Relaxed crystal structures

TiCd5 (Cmmm), relaxed in r2SCAN:
{"group": "Cmmm", "cell": {"a": 4.341, "b": 12.662, "c": 4.437}, "sites": [["Ti", "2a", 0, 0, 0], ["Cd", "2c", 0.5, 0, 0.5], ["Cd", "4i", 0, 0.332, 0], ["Cd", "4j", 0, 0.16, 0.5]]}
